Relaxed crystal structures

ErAgTe2 (P-421m), relaxed in r2SCAN+rVV10:
{"group": "P-42_1m", "cell": {"a": 7.079, "c": 4.574}, "sites": [["Ag", "2a", 0, 0, 0], ["Er", "2c", 0, 0.5, 0.1979], ["Te", "4e", 0.2028, 0.7028, 0.7098]]}

LiErTe2 (P-421m), relaxed in r2SCAN+rVV10:
{"group": "P-42_1m", "cell": {"a": 7.275, "c": 4.404}, "sites": [["Li", "2a", 0, 0, 0], ["Er", "2c", 0, 0.5, 0.2444], ["Te", "4e", 0.2036, 0.7036, 0.7459]]}
